Relaxed structures from a DFT study of an adlayer of atomic B on Ir(211)

They can include metastable forms and reference structures, such as a clean host or a free molecule. Learned potentials proposed many of the starting structures, and made any amorphous part.

A slab (BIr72), relaxed in rev-vdW-DF2 with the first 36 atoms held:
73
Lattice="10.5678 0 0 -2.1136 10.3543 0 0 0 25" pbc="T T F"
Ir 9.511 0.863 6
Ir 7.397 2.589 6
Ir 5.284 4.314 6
Ir 3.17 6.04 6
Ir 1.057 7.766 6
Ir -1.057 9.492 6
Ir 3.523 0 6.788
Ir 1.409 1.726 6.788
Ir -0.705 3.451 6.788
Ir 7.75 5.177 6.788
Ir 5.636 6.903 6.788
Ir 3.523 8.629 6.788
Ir 5.988 0.863 7.575
Ir 3.875 2.589 7.575
Ir 1.761 4.314 7.575
Ir -0.352 6.04 7.575
Ir 8.102 7.766 7.575
Ir 5.988 9.492 7.575
Ir 0 0 8.363
Ir 8.454 1.726 8.363
Ir 6.341 3.451 8.363
Ir 4.227 5.177 8.363
Ir 2.114 6.903 8.363
Ir 0 8.629 8.363
Ir 2.466 0.863 9.151
Ir 0.352 2.589 9.151
Ir 8.806 4.314 9.151
Ir 6.693 6.04 9.151
Ir 4.579 7.766 9.151
Ir 2.466 9.492 9.151
Ir 7.045 0 9.938
Ir 4.932 1.726 9.938
Ir 2.818 3.451 9.938
Ir 0.705 5.177 9.938
Ir -1.409 6.903 9.938
Ir 7.045 8.629 9.938
Ir 9.498 0.843 10.708
Ir 7.384 2.572 10.708
Ir 5.267 4.298 10.708
Ir 3.154 6.024 10.718
Ir 1.037 7.742 10.717
Ir -1.069 9.472 10.718
Ir 1.391 1.701 11.449
Ir 5.616 6.881 11.449
Ir 9.835 3.419 11.464
Ir 7.724 5.143 11.464
Ir 3.497 8.602 11.463
Ir 1.388 10.324 11.463
Ir 5.978 0.851 12.233
Ir 3.878 2.59 12.253
Ir 1.77 4.319 12.255
Ir -0.351 6.042 12.259
Ir 8.105 7.775 12.254
Ir 5.989 9.495 12.253
Ir 10.558 0.003 13.136
Ir 4.232 5.168 13.136
Ir 2.115 6.906 13.148
Ir 0.002 8.631 13.148
Ir 8.505 1.742 13.191
Ir 6.347 3.505 13.191
Ir 2.428 0.834 13.768
Ir 0.376 2.584 13.786
Ir 8.836 4.351 13.802
Ir 6.684 6.062 13.786
Ir 4.559 7.723 13.768
Ir 2.451 9.473 13.79
Ir 4.842 1.672 14.542
B 6.914 1.996 14.525
Ir 2.774 3.37 14.5
Ir 0.677 5.117 14.504
Ir 9.105 6.864 14.504
Ir 6.974 8.569 14.5
Ir 4.897 10.255 14.542

A slab (BIr72), relaxed in rev-vdW-DF2 with the first 36 atoms held:
73
Lattice="10.5678 0 0 -2.1136 10.3543 0 0 0 25" pbc="T T F"
Ir 9.511 0.863 6
Ir 7.397 2.589 6
Ir 5.284 4.314 6
Ir 3.17 6.04 6
Ir 1.057 7.766 6
Ir -1.057 9.492 6
Ir 3.523 0 6.788
Ir 1.409 1.726 6.788
Ir -0.705 3.451 6.788
Ir 7.75 5.177 6.788
Ir 5.636 6.903 6.788
Ir 3.523 8.629 6.788
Ir 5.988 0.863 7.575
Ir 3.875 2.589 7.575
Ir 1.761 4.314 7.575
Ir -0.352 6.04 7.575
Ir 8.102 7.766 7.575
Ir 5.988 9.492 7.575
Ir 0 0 8.363
Ir 8.454 1.726 8.363
Ir 6.341 3.451 8.363
Ir 4.227 5.177 8.363
Ir 2.114 6.903 8.363
Ir 0 8.629 8.363
Ir 2.466 0.863 9.151
Ir 0.352 2.589 9.151
Ir 8.806 4.314 9.151
Ir 6.693 6.04 9.151
Ir 4.579 7.766 9.151
Ir 2.466 9.492 9.151
Ir 7.045 0 9.938
Ir 4.932 1.726 9.938
Ir 2.818 3.451 9.938
Ir 0.705 5.177 9.938
Ir -1.409 6.903 9.938
Ir 7.045 8.629 9.938
Ir 9.494 0.848 10.715
Ir 7.386 2.574 10.715
Ir 5.273 4.295 10.715
Ir 3.153 6.02 10.718
Ir 1.044 7.75 10.722
Ir -1.073 9.471 10.718
Ir 1.387 1.695 11.452
Ir 9.844 3.429 11.453
Ir 7.731 5.153 11.453
Ir 5.611 6.876 11.452
Ir 3.508 8.613 11.47
Ir 1.396 10.336 11.47
Ir 5.996 0.872 12.274
Ir 3.88 2.575 12.253
Ir 1.762 4.32 12.253
Ir -0.351 6.041 12.253
Ir 8.108 7.767 12.253
Ir 5.975 9.494 12.253
Ir 8.449 1.734 13.135
Ir 6.35 3.448 13.135
Ir 4.227 5.17 13.137
Ir 8.447 10.353 13.137
Ir 2.118 6.888 13.161
Ir -0.015 8.63 13.161
Ir 2.412 0.862 13.767
Ir 0.335 2.58 13.775
Ir 8.799 4.305 13.78
Ir 6.688 6.021 13.775
Ir 4.589 7.713 13.767
Ir 2.392 9.4 13.805
Ir 2.738 3.39 14.505
Ir 0.646 5.104 14.5
Ir 9.099 6.831 14.5
Ir 7.001 8.537 14.505
Ir 4.849 1.825 14.577
Ir 5.046 10.293 14.577
B 5.326 0.051 15.362

A slab (B4Ir72), relaxed in rev-vdW-DF2 with the first 36 atoms held:
76
Lattice="10.5678 0 0 -2.1136 10.3543 0 0 0 25" pbc="T T F"
Ir 9.511 0.863 6
Ir 7.397 2.589 6
Ir 5.284 4.314 6
Ir 3.17 6.04 6
Ir 1.057 7.766 6
Ir -1.057 9.492 6
Ir 3.523 0 6.788
Ir 1.409 1.726 6.788
Ir -0.705 3.451 6.788
Ir 7.75 5.177 6.788
Ir 5.636 6.903 6.788
Ir 3.523 8.629 6.788
Ir 5.988 0.863 7.575
Ir 3.875 2.589 7.575
Ir 1.761 4.314 7.575
Ir -0.352 6.04 7.575
Ir 8.102 7.766 7.575
Ir 5.988 9.492 7.575
Ir 0 0 8.363
Ir 8.454 1.726 8.363
Ir 6.341 3.451 8.363
Ir 4.227 5.177 8.363
Ir 2.114 6.903 8.363
Ir 0 8.629 8.363
Ir 2.466 0.863 9.151
Ir 0.352 2.589 9.151
Ir 8.806 4.314 9.151
Ir 6.693 6.04 9.151
Ir 4.579 7.766 9.151
Ir 2.466 9.492 9.151
Ir 7.045 0 9.938
Ir 4.932 1.726 9.938
Ir 2.818 3.451 9.938
Ir 0.705 5.177 9.938
Ir -1.409 6.903 9.938
Ir 7.045 8.629 9.938
Ir 9.496 0.843 10.7
Ir 7.381 2.57 10.7
Ir 5.267 4.293 10.691
Ir 3.156 6.02 10.7
Ir 1.04 7.747 10.7
Ir -1.074 9.471 10.691
Ir 1.388 1.704 11.462
Ir 9.832 3.413 11.49
Ir 7.733 5.152 11.462
Ir 5.615 6.881 11.462
Ir 3.491 8.59 11.49
Ir 1.392 10.329 11.462
Ir 5.98 0.853 12.238
Ir 1.754 4.304 12.238
Ir -0.361 6.03 12.238
Ir 5.981 9.481 12.238
Ir 3.878 2.593 12.255
Ir 8.105 7.77 12.255
Ir 0.055 0.02 13.155
Ir 8.508 1.791 13.212
Ir 6.349 3.51 13.154
Ir 4.282 5.197 13.154
Ir 2.167 6.968 13.213
Ir 0.009 8.686 13.155
Ir 2.456 0.851 13.773
Ir 0.4 2.61 13.822
Ir 8.818 4.365 13.822
Ir 6.684 6.029 13.773
Ir 4.627 7.786 13.822
Ir 2.477 9.542 13.822
B 9.123 0.259 14.555
Ir 4.852 1.711 14.559
B 6.883 2.086 14.553
Ir 2.819 3.371 14.559
Ir 0.692 5.163 14.601
B 2.781 5.436 14.554
Ir 9.08 6.888 14.559
B 0.543 7.266 14.556
Ir 7.046 8.548 14.559
Ir 4.92 10.339 14.6

A slab (B4Ir72), relaxed in rev-vdW-DF2 with the first 36 atoms held:
76
Lattice="10.5678 0 0 -2.1136 10.3543 0 0 0 25" pbc="T T F"
Ir 9.511 0.863 6
Ir 7.397 2.589 6
Ir 5.284 4.314 6
Ir 3.17 6.04 6
Ir 1.057 7.766 6
Ir -1.057 9.492 6
Ir 3.523 0 6.788
Ir 1.409 1.726 6.788
Ir -0.705 3.451 6.788
Ir 7.75 5.177 6.788
Ir 5.636 6.903 6.788
Ir 3.523 8.629 6.788
Ir 5.988 0.863 7.575
Ir 3.875 2.589 7.575
Ir 1.761 4.314 7.575
Ir -0.352 6.04 7.575
Ir 8.102 7.766 7.575
Ir 5.988 9.492 7.575
Ir 0 0 8.363
Ir 8.454 1.726 8.363
Ir 6.341 3.451 8.363
Ir 4.227 5.177 8.363
Ir 2.114 6.903 8.363
Ir 0 8.629 8.363
Ir 2.466 0.863 9.151
Ir 0.352 2.589 9.151
Ir 8.806 4.314 9.151
Ir 6.693 6.04 9.151
Ir 4.579 7.766 9.151
Ir 2.466 9.492 9.151
Ir 7.045 0 9.938
Ir 4.932 1.726 9.938
Ir 2.818 3.451 9.938
Ir 0.705 5.177 9.938
Ir -1.409 6.903 9.938
Ir 7.045 8.629 9.938
Ir 9.5 0.844 10.695
Ir 7.38 2.567 10.692
Ir 5.267 4.3 10.695
Ir 3.15 6.017 10.696
Ir 1.042 7.748 10.704
Ir -1.075 9.467 10.696
Ir 1.39 1.702 11.462
Ir 9.834 3.417 11.473
Ir 7.722 5.142 11.473
Ir 5.616 6.88 11.462
Ir 3.498 8.603 11.477
Ir 1.388 10.326 11.477
Ir 5.975 0.847 12.242
Ir 3.864 2.582 12.236
Ir -0.357 6.035 12.23
Ir 5.984 9.48 12.236
Ir 1.76 4.319 12.259
Ir 8.106 7.766 12.259
Ir 0.053 0.018 13.156
Ir 8.502 1.785 13.197
Ir 6.389 3.51 13.197
Ir 4.234 5.233 13.156
Ir 2.173 6.926 13.165
Ir 0.01 8.692 13.165
Ir 2.466 0.879 13.801
Ir 0.37 2.598 13.794
Ir 8.861 4.381 13.832
Ir 6.698 6.06 13.794
Ir 4.595 7.769 13.801
Ir 2.467 9.494 13.81
Ir 0.705 5.128 14.55
Ir 9.11 6.894 14.55
B 0.622 7.233 14.541
B 9.124 0.262 14.557
Ir 4.887 1.706 14.611
B 6.928 2.014 14.562
Ir 2.745 3.431 14.555
B 4.773 3.815 14.557
Ir 7.039 8.553 14.555
Ir 4.921 10.307 14.611

A slab (B4Ir72), relaxed in rev-vdW-DF2 with the first 36 atoms held:
76
Lattice="10.5678 0 0 -2.1136 10.3543 0 0 0 25" pbc="T T F"
Ir 9.511 0.863 6
Ir 7.397 2.589 6
Ir 5.284 4.314 6
Ir 3.17 6.04 6
Ir 1.057 7.766 6
Ir -1.057 9.492 6
Ir 3.523 0 6.788
Ir 1.409 1.726 6.788
Ir -0.705 3.451 6.788
Ir 7.75 5.177 6.788
Ir 5.636 6.903 6.788
Ir 3.523 8.629 6.788
Ir 5.988 0.863 7.575
Ir 3.875 2.589 7.575
Ir 1.761 4.314 7.575
Ir -0.352 6.04 7.575
Ir 8.102 7.766 7.575
Ir 5.988 9.492 7.575
Ir 0 0 8.363
Ir 8.454 1.726 8.363
Ir 6.341 3.451 8.363
Ir 4.227 5.177 8.363
Ir 2.114 6.903 8.363
Ir 0 8.629 8.363
Ir 2.466 0.863 9.151
Ir 0.352 2.589 9.151
Ir 8.806 4.314 9.151
Ir 6.693 6.04 9.151
Ir 4.579 7.766 9.151
Ir 2.466 9.492 9.151
Ir 7.045 0 9.938
Ir 4.932 1.726 9.938
Ir 2.818 3.451 9.938
Ir 0.705 5.177 9.938
Ir -1.409 6.903 9.938
Ir 7.045 8.629 9.938
Ir 9.498 0.848 10.704
Ir 7.38 2.567 10.704
Ir 5.272 4.298 10.704
Ir 3.149 6.014 10.698
Ir 1.048 7.755 10.705
Ir -1.078 9.466 10.699
Ir 1.387 1.694 11.463
Ir 9.839 3.425 11.467
Ir 7.729 5.148 11.467
Ir 5.61 6.875 11.463
Ir 3.501 8.613 11.488
Ir 1.398 10.33 11.489
Ir 3.871 2.569 12.232
Ir -0.36 6.031 12.23
Ir 5.97 9.484 12.232
Ir 5.994 0.869 12.265
Ir 1.758 4.31 12.26
Ir 8.098 7.761 12.26
Ir 0.05 0.018 13.158
Ir 8.452 1.774 13.18
Ir 6.388 3.459 13.18
Ir 4.235 5.229 13.158
Ir 2.169 6.909 13.162
Ir -0.005 8.684 13.162
Ir 2.444 0.91 13.798
Ir 0.35 2.592 13.796
Ir 8.832 4.345 13.811
Ir 6.697 6.038 13.796
Ir 4.63 7.754 13.798
Ir 2.421 9.437 13.882
Ir 2.76 3.445 14.541
Ir 0.69 5.123 14.544
Ir 9.109 6.877 14.544
B 0.624 7.235 14.537
Ir 7.051 8.57 14.541
B 9.142 0.348 14.578
Ir 4.872 1.742 14.591
B 4.854 3.849 14.578
Ir 4.96 10.299 14.591
B 5.292 0.009 15.528

A slab (B4Ir72), relaxed in rev-vdW-DF2 with the first 36 atoms held:
76
Lattice="10.5678 0 0 -2.1136 10.3543 0 0 0 25" pbc="T T F"
Ir 9.511 0.863 6
Ir 7.397 2.589 6
Ir 5.284 4.314 6
Ir 3.17 6.04 6
Ir 1.057 7.766 6
Ir -1.057 9.492 6
Ir 3.523 0 6.788
Ir 1.409 1.726 6.788
Ir -0.705 3.451 6.788
Ir 7.75 5.177 6.788
Ir 5.636 6.903 6.788
Ir 3.523 8.629 6.788
Ir 5.988 0.863 7.575
Ir 3.875 2.589 7.575
Ir 1.761 4.314 7.575
Ir -0.352 6.04 7.575
Ir 8.102 7.766 7.575
Ir 5.988 9.492 7.575
Ir 0 0 8.363
Ir 8.454 1.726 8.363
Ir 6.341 3.451 8.363
Ir 4.227 5.177 8.363
Ir 2.114 6.903 8.363
Ir 0 8.629 8.363
Ir 2.466 0.863 9.151
Ir 0.352 2.589 9.151
Ir 8.806 4.314 9.151
Ir 6.693 6.04 9.151
Ir 4.579 7.766 9.151
Ir 2.466 9.492 9.151
Ir 7.045 0 9.938
Ir 4.932 1.726 9.938
Ir 2.818 3.451 9.938
Ir 0.705 5.177 9.938
Ir -1.409 6.903 9.938
Ir 7.045 8.629 9.938
Ir 9.493 0.847 10.699
Ir 7.381 2.573 10.691
Ir 5.265 4.294 10.706
Ir 3.15 6.022 10.707
Ir 1.049 7.747 10.704
Ir -1.074 9.469 10.699
Ir 1.376 1.686 11.478
Ir 9.844 3.441 11.476
Ir 7.73 5.161 11.48
Ir 5.608 6.867 11.477
Ir 3.511 8.613 11.456
Ir 1.386 10.327 11.464
Ir 3.866 2.577 12.235
Ir 8.094 7.736 12.241
Ir 5.978 9.477 12.236
Ir 5.989 0.864 12.252
Ir 1.749 4.316 12.255
Ir -0.339 6.047 12.267
Ir 2.109 6.925 13.121
Ir 0.047 0.064 13.207
Ir 8.453 1.764 13.154
Ir 6.395 3.47 13.17
Ir 4.228 5.233 13.169
Ir 0.033 8.638 13.165
Ir 2.523 0.889 13.829
Ir 0.389 2.604 13.794
Ir 8.79 4.26 13.836
Ir 6.667 6.07 13.799
Ir 4.559 7.776 13.795
Ir 2.448 9.458 13.771
Ir 4.934 1.647 14.548
B 4.849 3.759 14.54
Ir 4.838 10.316 14.549
B 8.981 0.345 14.555
Ir 2.789 3.419 14.556
Ir 0.835 5.135 14.586
Ir 9.109 6.887 14.592
Ir 7.025 8.613 14.602
B -1.441 8.967 14.594
B -0.95 5.139 15.47

A slab (B6Ir72), relaxed in rev-vdW-DF2 with the first 36 atoms held:
78
Lattice="10.5678 0 0 -2.1136 10.3543 0 0 0 25" pbc="T T F"
Ir 9.511 0.863 6
Ir 7.397 2.589 6
Ir 5.284 4.314 6
Ir 3.17 6.04 6
Ir 1.057 7.766 6
Ir -1.057 9.492 6
Ir 3.523 0 6.788
Ir 1.409 1.726 6.788
Ir -0.705 3.451 6.788
Ir 7.75 5.177 6.788
Ir 5.636 6.903 6.788
Ir 3.523 8.629 6.788
Ir 5.988 0.863 7.575
Ir 3.875 2.589 7.575
Ir 1.761 4.314 7.575
Ir -0.352 6.04 7.575
Ir 8.102 7.766 7.575
Ir 5.988 9.492 7.575
Ir 0 0 8.363
Ir 8.454 1.726 8.363
Ir 6.341 3.451 8.363
Ir 4.227 5.177 8.363
Ir 2.114 6.903 8.363
Ir 0 8.629 8.363
Ir 2.466 0.863 9.151
Ir 0.352 2.589 9.151
Ir 8.806 4.314 9.151
Ir 6.693 6.04 9.151
Ir 4.579 7.766 9.151
Ir 2.466 9.492 9.151
Ir 7.045 0 9.938
Ir 4.932 1.726 9.938
Ir 2.818 3.451 9.938
Ir 0.705 5.177 9.938
Ir -1.409 6.903 9.938
Ir 7.045 8.629 9.938
Ir 9.491 0.845 10.697
Ir 7.382 2.569 10.689
Ir 5.27 4.291 10.697
Ir 3.154 6.017 10.685
Ir 1.046 7.752 10.683
Ir -1.077 9.471 10.685
Ir 1.375 1.696 11.486
Ir 9.851 3.438 11.485
Ir 7.739 5.162 11.485
Ir 5.614 6.863 11.486
Ir 3.501 8.601 11.468
Ir 1.386 10.328 11.468
Ir 3.866 2.577 12.238
Ir 1.741 4.298 12.247
Ir -0.361 6.028 12.233
Ir 8.091 7.742 12.247
Ir 5.979 9.48 12.238
Ir 5.991 0.866 12.252
Ir 8.463 1.765 13.14
Ir 6.377 3.468 13.14
Ir 0.048 0.059 13.193
Ir 4.276 5.236 13.193
Ir 2.178 6.939 13.16
Ir 0.023 8.698 13.161
Ir 2.511 0.898 13.832
Ir 0.378 2.592 13.809
Ir 6.692 6.065 13.809
Ir 4.605 7.817 13.832
Ir 2.483 9.512 13.795
Ir 8.749 4.244 13.856
B 0.56 7.158 14.407
B 9.004 0.385 14.572
Ir 4.934 1.656 14.555
Ir 2.83 3.424 14.62
B 4.917 3.722 14.573
B 2.767 5.501 14.606
Ir 7.017 8.634 14.62
B -1.504 8.989 14.606
Ir 4.863 10.342 14.555
Ir 0.698 5.115 14.719
Ir 9.099 6.884 14.719
B 9.39 5.028 15.575

A slab (B6Ir72), relaxed in rev-vdW-DF2 with the first 36 atoms held:
78
Lattice="10.5678 0 0 -2.1136 10.3543 0 0 0 25" pbc="T T F"
Ir 9.511 0.863 6
Ir 7.397 2.589 6
Ir 5.284 4.314 6
Ir 3.17 6.04 6
Ir 1.057 7.766 6
Ir -1.057 9.492 6
Ir 3.523 0 6.788
Ir 1.409 1.726 6.788
Ir -0.705 3.451 6.788
Ir 7.75 5.177 6.788
Ir 5.636 6.903 6.788
Ir 3.523 8.629 6.788
Ir 5.988 0.863 7.575
Ir 3.875 2.589 7.575
Ir 1.761 4.314 7.575
Ir -0.352 6.04 7.575
Ir 8.102 7.766 7.575
Ir 5.988 9.492 7.575
Ir 0 0 8.363
Ir 8.454 1.726 8.363
Ir 6.341 3.451 8.363
Ir 4.227 5.177 8.363
Ir 2.114 6.903 8.363
Ir 0 8.629 8.363
Ir 2.466 0.863 9.151
Ir 0.352 2.589 9.151
Ir 8.806 4.314 9.151
Ir 6.693 6.04 9.151
Ir 4.579 7.766 9.151
Ir 2.466 9.492 9.151
Ir 7.045 0 9.938
Ir 4.932 1.726 9.938
Ir 2.818 3.451 9.938
Ir 0.705 5.177 9.938
Ir -1.409 6.903 9.938
Ir 7.045 8.629 9.938
Ir 9.495 0.843 10.686
Ir 7.381 2.568 10.686
Ir 5.267 4.294 10.686
Ir 3.154 6.02 10.686
Ir 1.04 7.746 10.686
Ir -1.073 9.471 10.685
Ir 1.386 1.697 11.482
Ir 9.84 3.423 11.482
Ir 7.727 5.149 11.482
Ir 5.613 6.874 11.482
Ir 3.5 8.6 11.482
Ir 1.386 10.326 11.482
Ir 5.98 0.852 12.237
Ir 3.866 2.578 12.237
Ir 1.753 4.303 12.237
Ir -0.361 6.029 12.237
Ir 8.093 7.755 12.237
Ir 5.98 9.481 12.237
Ir 0.052 0.063 13.176
Ir 8.506 1.79 13.175
Ir 6.393 3.515 13.175
Ir 4.279 5.241 13.176
Ir 2.166 6.967 13.174
Ir 0.053 8.692 13.175
Ir 2.49 0.893 13.825
Ir 0.376 2.619 13.825
Ir 8.831 4.344 13.825
Ir 6.717 6.07 13.825
Ir 4.604 7.796 13.825
Ir 2.491 9.522 13.825
B 9.071 0.324 14.569
Ir 4.912 1.703 14.623
B 6.957 2.049 14.568
Ir 2.799 3.427 14.623
B 4.844 3.777 14.57
Ir 0.686 5.154 14.624
B 2.73 5.5 14.569
Ir 9.138 6.881 14.623
B 0.615 7.226 14.568
Ir 7.026 8.605 14.623
B -1.496 8.953 14.57
Ir 4.912 10.331 14.624

A slab (B6Ir72), relaxed in rev-vdW-DF2 with the first 36 atoms held:
78
Lattice="10.5678 0 0 -2.1136 10.3543 0 0 0 25" pbc="T T F"
Ir 9.511 0.863 6
Ir 7.397 2.589 6
Ir 5.284 4.314 6
Ir 3.17 6.04 6
Ir 1.057 7.766 6
Ir -1.057 9.492 6
Ir 3.523 0 6.788
Ir 1.409 1.726 6.788
Ir -0.705 3.451 6.788
Ir 7.75 5.177 6.788
Ir 5.636 6.903 6.788
Ir 3.523 8.629 6.788
Ir 5.988 0.863 7.575
Ir 3.875 2.589 7.575
Ir 1.761 4.314 7.575
Ir -0.352 6.04 7.575
Ir 8.102 7.766 7.575
Ir 5.988 9.492 7.575
Ir 0 0 8.363
Ir 8.454 1.726 8.363
Ir 6.341 3.451 8.363
Ir 4.227 5.177 8.363
Ir 2.114 6.903 8.363
Ir 0 8.629 8.363
Ir 2.466 0.863 9.151
Ir 0.352 2.589 9.151
Ir 8.806 4.314 9.151
Ir 6.693 6.04 9.151
Ir 4.579 7.766 9.151
Ir 2.466 9.492 9.151
Ir 7.045 0 9.938
Ir 4.932 1.726 9.938
Ir 2.818 3.451 9.938
Ir 0.705 5.177 9.938
Ir -1.409 6.903 9.938
Ir 7.045 8.629 9.938
Ir 9.493 0.846 10.7
Ir 7.388 2.577 10.694
Ir 5.271 4.293 10.7
Ir 3.152 6.023 10.7
Ir 1.047 7.754 10.694
Ir -1.07 9.47 10.699
Ir 1.378 1.688 11.481
Ir 9.848 3.443 11.486
Ir 7.745 5.16 11.486
Ir 5.606 6.865 11.481
Ir 3.507 8.62 11.486
Ir 1.404 10.338 11.486
Ir 3.866 2.564 12.238
Ir 1.739 4.301 12.238
Ir 8.093 7.742 12.238
Ir 5.966 9.478 12.238
Ir 5.996 0.873 12.258
Ir -0.344 6.05 12.258
Ir 0.05 0.061 13.188
Ir 8.453 1.765 13.151
Ir 6.379 3.458 13.151
Ir 4.277 5.238 13.188
Ir 2.113 6.942 13.151
Ir 0.038 8.636 13.151
Ir 2.471 0.901 13.814
Ir 0.388 2.602 13.814
Ir 6.698 6.077 13.814
Ir 4.615 7.778 13.814
Ir 8.761 4.259 13.86
Ir 2.421 9.437 13.86
B 9.076 0.406 14.593
Ir 4.883 1.721 14.595
Ir 2.822 3.457 14.6
B 4.923 3.797 14.594
Ir 0.709 5.13 14.595
B 2.736 5.583 14.594
Ir 9.111 6.899 14.595
Ir 7.049 8.634 14.6
B -1.418 8.975 14.593
Ir 4.936 10.306 14.595
B 9.496 5.159 15.537
B 3.156 10.337 15.537

A slab (B6Ir72), relaxed in rev-vdW-DF2 with the first 36 atoms held:
78
Lattice="10.5678 0 0 -2.1136 10.3543 0 0 0 25" pbc="T T F"
Ir 9.511 0.863 6
Ir 7.397 2.589 6
Ir 5.284 4.314 6
Ir 3.17 6.04 6
Ir 1.057 7.766 6
Ir -1.057 9.492 6
Ir 3.523 0 6.788
Ir 1.409 1.726 6.788
Ir -0.705 3.451 6.788
Ir 7.75 5.177 6.788
Ir 5.636 6.903 6.788
Ir 3.523 8.629 6.788
Ir 5.988 0.863 7.575
Ir 3.875 2.589 7.575
Ir 1.761 4.314 7.575
Ir -0.352 6.04 7.575
Ir 8.102 7.766 7.575
Ir 5.988 9.492 7.575
Ir 0 0 8.363
Ir 8.454 1.726 8.363
Ir 6.341 3.451 8.363
Ir 4.227 5.177 8.363
Ir 2.114 6.903 8.363
Ir 0 8.629 8.363
Ir 2.466 0.863 9.151
Ir 0.352 2.589 9.151
Ir 8.806 4.314 9.151
Ir 6.693 6.04 9.151
Ir 4.579 7.766 9.151
Ir 2.466 9.492 9.151
Ir 7.045 0 9.938
Ir 4.932 1.726 9.938
Ir 2.818 3.451 9.938
Ir 0.705 5.177 9.938
Ir -1.409 6.903 9.938
Ir 7.045 8.629 9.938
Ir 9.497 0.843 10.679
Ir 7.384 2.574 10.689
Ir 5.265 4.297 10.691
Ir 3.15 6.014 10.689
Ir 1.049 7.75 10.693
Ir -1.074 9.47 10.687
Ir 1.39 1.69 11.472
Ir 9.84 3.427 11.469
Ir 7.726 5.148 11.485
Ir 5.612 6.883 11.473
Ir 3.511 8.616 11.484
Ir 1.393 10.327 11.5
Ir 5.972 0.851 12.237
Ir 3.869 2.573 12.244
Ir -0.356 6.03 12.231
Ir 8.09 7.751 12.242
Ir 5.965 9.482 12.246
Ir 1.768 4.318 12.259
Ir 2.174 6.91 13.135
Ir 0.043 0.062 13.181
Ir 8.516 1.768 13.163
Ir 6.37 3.526 13.177
Ir 4.243 5.234 13.151
Ir 0.023 8.686 13.165
Ir 2.467 0.931 13.821
Ir 0.37 2.627 13.806
Ir 8.851 4.356 13.825
Ir 6.705 6.066 13.822
Ir 4.595 7.743 13.786
Ir 2.422 9.422 13.907
B 6.903 1.988 14.415
B 9.096 0.32 14.597
Ir 2.757 3.46 14.563
B 4.784 3.881 14.6
Ir 0.706 5.128 14.553
Ir -1.396 6.875 14.611
B 0.707 7.21 14.557
Ir 7.026 8.595 14.632
B -1.502 8.941 14.576
Ir 4.869 1.741 14.713
Ir 4.915 10.295 14.718
B 3.048 10.261 15.6

A slab (B8Ir72), relaxed in rev-vdW-DF2 with the first 36 atoms held:
80
Lattice="10.5678 0 0 -2.1136 10.3543 0 0 0 25" pbc="T T F"
Ir 9.511 0.863 6
Ir 7.397 2.589 6
Ir 5.284 4.314 6
Ir 3.17 6.04 6
Ir 1.057 7.766 6
Ir -1.057 9.492 6
Ir 3.523 0 6.788
Ir 1.409 1.726 6.788
Ir -0.705 3.451 6.788
Ir 7.75 5.177 6.788
Ir 5.636 6.903 6.788
Ir 3.523 8.629 6.788
Ir 5.988 0.863 7.575
Ir 3.875 2.589 7.575
Ir 1.761 4.314 7.575
Ir -0.352 6.04 7.575
Ir 8.102 7.766 7.575
Ir 5.988 9.492 7.575
Ir 0 0 8.363
Ir 8.454 1.726 8.363
Ir 6.341 3.451 8.363
Ir 4.227 5.177 8.363
Ir 2.114 6.903 8.363
Ir 0 8.629 8.363
Ir 2.466 0.863 9.151
Ir 0.352 2.589 9.151
Ir 8.806 4.314 9.151
Ir 6.693 6.04 9.151
Ir 4.579 7.766 9.151
Ir 2.466 9.492 9.151
Ir 7.045 0 9.938
Ir 4.932 1.726 9.938
Ir 2.818 3.451 9.938
Ir 0.705 5.177 9.938
Ir -1.409 6.903 9.938
Ir 7.045 8.629 9.938
Ir 9.503 0.859 10.688
Ir 7.372 2.565 10.687
Ir 5.278 4.308 10.693
Ir 3.157 6.021 10.698
Ir 1.048 7.747 10.695
Ir -1.074 9.467 10.684
Ir 1.391 1.706 11.502
Ir 9.846 3.44 11.46
Ir 7.731 5.147 11.474
Ir 5.63 6.89 11.477
Ir 3.516 8.61 11.476
Ir 1.386 10.323 11.472
Ir 3.875 2.596 12.23
Ir 5.984 9.486 12.246
Ir 5.987 0.846 12.265
Ir 1.761 4.315 12.254
Ir -0.36 6.031 12.26
Ir 8.088 7.753 12.263
Ir 8.452 1.801 13.101
Ir 0.021 8.665 13.12
Ir 6.399 3.471 13.162
Ir 4.233 5.198 13.158
Ir 2.136 6.891 13.158
Ir -2.06 10.341 13.159
Ir 8.811 4.331 13.795
Ir 6.729 6.025 13.796
Ir 4.511 7.685 13.827
Ir 2.458 9.489 13.78
Ir 2.535 0.836 13.887
Ir 0.297 2.562 13.878
B 8.975 0.318 14.39
Ir 4.953 1.672 14.557
Ir 2.846 3.406 14.619
B 4.902 3.787 14.573
Ir 0.662 5.132 14.626
Ir -1.408 6.962 14.622
B 0.667 7.232 14.574
Ir 6.957 0.033 14.683
Ir 7.062 8.571 14.672
B -1.455 9.047 15.121
B 1.237 0.197 15.444
B 5.177 8.564 15.488
B 1.459 1.825 15.599
B 1.054 3.457 15.702
